Relaxed surfaces of SiC (P-3m1)

Miller indices refer to the conventional cell with roughly a = 3.1 Å, c = 15.3 Å. A slab's termination, or an adsorbate's site, needn't be the most stable one. Unless it was free, the lattice is the bulk crystal's, which may come from another functional.

A (0001) slab (6 C and 6 Si atoms), relaxed in r2SCAN:
12
Lattice="3.084 0 0 -1.542 2.6708 0 0 0 26.7124" pbc="T T F"
Si 0 0 6.947
C 0 1.781 7.477
Si 0 1.781 9.388
C 1.542 0.89 10.009
Si 1.542 0.89 11.897
C 0 0 12.543
C 0 0 14.169
Si 0 1.781 14.816
C 0 1.781 16.703
Si 1.542 0.89 17.324
C 1.542 0.89 19.235
Si 0 0 19.765

A (01-13) slab (30 C and 30 Si atoms), relaxed in r2SCAN:
60
Lattice="3.084 0 0 -1.542 17.3366 0 0 0 25.45" pbc="T T F"
C 0 12.857 6.965
C 1.542 10.173 7.363
Si 1.542 13.512 7.514
Si 0 11.114 7.581
Si 1.542 5.077 7.742
C 0 7.523 8.009
Si 1.542 8.555 8.131
C 0 6.099 8.188
Si 0 2.487 8.498
Si 0 17.031 8.536
C 1.542 3.447 8.727
C 0 0.75 8.971
C 1.542 14.111 9.277
C 0 11.426 9.621
Si 0 15.052 9.772
C 1.542 8.789 10.081
Si 1.542 12.371 10.105
Si 0 6.377 10.189
Si 0 9.796 10.496
Si 1.542 3.72 10.633
C 1.542 7.341 10.677
Si 0 1.037 10.919
C 0 4.703 11.069
C 1.542 2.011 11.442
C 0 15.301 11.662
C 1.542 12.662 11.995
Si 1.542 16.279 12.115
C 0 10.013 12.401
Si 0 13.614 12.488
Si 1.542 7.569 12.584
Si 1.542 11.002 12.866
Si 0 4.957 12.962
C 0 8.558 13.049
Si 1.542 2.292 13.335
C 1.542 5.909 13.455
C 0 3.27 13.788
C 1.542 16.56 14.008
C 0 13.868 14.381
Si 1.542 0.198 14.531
C 1.542 11.23 14.773
Si 1.542 14.851 14.817
Si 0 8.775 14.954
Si 1.542 6.2 15.345
Si 0 12.194 15.261
C 1.542 9.782 15.369
Si 0 3.519 15.678
C 0 7.145 15.829
C 1.542 4.46 16.173
C 1.542 0.485 16.479
C 1.542 15.124 16.723
Si 0 1.54 16.914
Si 0 16.084 16.952
Si 1.542 10.016 17.319
C 0 12.472 17.262
C 0 11.048 17.441
Si 1.542 13.494 17.708
Si 1.542 5.059 17.936
Si 0 7.457 17.869
C 1.542 8.398 18.087
C 0 5.714 18.485
